Relaxed surfaces of MnNb11As2Te14 (Pm)

Miller indices refer to the conventional cell with roughly a = 10.7 Å, b = 7.3 Å, c = 10.7 Å, beta = 120.1°. A slab's termination, or an adsorbate's site, needn't be the most stable one. Unless it was free, the lattice is the bulk crystal's, which may come from another functional.

A (001) slab (4 As, 2 Mn, 22 Nb and 28 Te atoms, net moment 6.9 μB), relaxed in r2SCAN with the first 22 atoms held:
56
Lattice="7.3864 0 0 0 10.526 0 0 0 31.4701" pbc="T T F"
Nb 1.985 10.044 12.689
Nb 5.401 10.044 12.689
Te 1.85 2.205 13.328
Te 5.536 2.205 13.328
Te 3.693 8.668 14.404
Te 0 8.816 14.362
Nb 3.693 0.845 14.852
Mn 0 0.945 14.882
Te 3.693 3.344 16.588
Te 0 3.388 16.601
Te 1.845 6.516 16.909
Te 5.542 6.516 16.909
Te 1.846 0.171 16.98
Te 5.54 0.171 16.98
Nb 0 8.53 17.409
Nb 3.693 8.537 17.436
Nb 1.84 4.029 18.608
Nb 5.546 4.029 18.608
Nb 0 1.585 18.695
Nb 3.693 1.555 18.692
Nb 1.807 7.36 19.552
Nb 5.579 7.36 19.552
Te 0 8.626 7.366
Te 3.693 8.622 7.369
Te 1.848 5.365 7.557
Te 5.538 5.365 7.557
Te 1.844 1.386 7.695
Te 5.542 1.386 7.695
Nb 0 3.357 8.4
Nb 3.693 3.352 8.414
Nb 3.693 6.728 9.34
Nb 0 6.747 9.357
Nb 1.84 9.374 9.358
Nb 5.546 9.374 9.358
Nb 1.806 2.101 10.41
Nb 5.58 2.101 10.41
As 3.693 0.146 10.759
As 0 0.134 10.864
Te 0 4.214 10.957
Te 3.693 4.175 10.979
Te 1.86 7.435 11.316
Te 5.527 7.435 11.316
As 3.693 5.427 19.956
Te 3.693 9.412 20.029
Te 0 9.452 20.001
As 0 5.42 20.109
Te 1.864 2.171 20.678
Te 5.522 2.171 20.678
Nb 2.041 4.816 21.958
Nb 5.346 4.816 21.958
Te 1.877 7.624 22.572
Te 5.51 7.624 22.572
Mn 0 6.069 23.456
Te 0 3.556 23.634
Te 3.693 3.37 23.777
Nb 3.693 6.022 23.798

A (10-1) slab (4 As, 2 Mn, 22 Nb and 28 Te atoms, net moment 7.9 μB), relaxed in r2SCAN with the first 22 atoms held:
56
Lattice="7.3864 0 0 0 10.5442 0 0 0 31.4885" pbc="T T F"
Nb 1.84 9.906 12.799
Nb 5.546 9.906 12.799
Te 1.856 2.066 13.394
Te 5.531 2.066 13.394
Te 0 8.468 14.34
Te 3.693 8.478 14.384
Nb 0 0.632 14.889
Nb 3.693 0.644 14.916
Te 0 3.069 16.572
Te 3.693 3.125 16.591
Te 1.85 6.191 16.972
Te 5.536 6.191 16.972
Te 1.846 10.371 16.961
Te 5.54 10.371 16.961
Mn 0 8.163 17.311
Nb 3.693 8.186 17.414
Nb 0 1.261 18.641
Nb 3.693 1.281 18.622
Nb 1.807 3.703 18.614
Nb 5.579 3.703 18.614
Nb 1.985 6.947 19.629
Nb 5.401 6.947 19.629
Te 0 8.583 7.362
Te 3.693 8.647 7.44
Te 1.867 5.318 7.521
Te 5.52 5.318 7.521
Te 1.827 1.317 7.792
Te 5.559 1.317 7.792
Mn 0 3.381 8.313
Nb 3.693 3.262 8.426
Nb 3.693 6.635 9.311
Nb 0 6.678 9.313
Nb 1.767 9.322 9.4
Nb 5.619 9.322 9.4
Nb 2.014 1.93 10.492
Nb 5.373 1.93 10.492
As 0 0.099 10.872
Te 0 3.997 10.87
As 3.693 10.489 10.93
Te 3.693 4.115 10.977
Te 1.841 7.321 11.3
Te 5.546 7.321 11.3
Te 0 9.011 19.884
Te 3.693 9.113 19.991
As 3.693 5.016 20.115
As 0 5.109 20.057
Te 1.845 1.802 20.65
Te 5.541 1.802 20.65
Nb 1.842 4.469 22.083
Nb 5.544 4.469 22.083
Te 1.863 7.246 22.624
Te 5.524 7.246 22.624
Te 0 2.976 23.693
Te 3.693 2.959 23.687
Nb 0 5.63 23.832
Nb 3.693 5.599 23.861
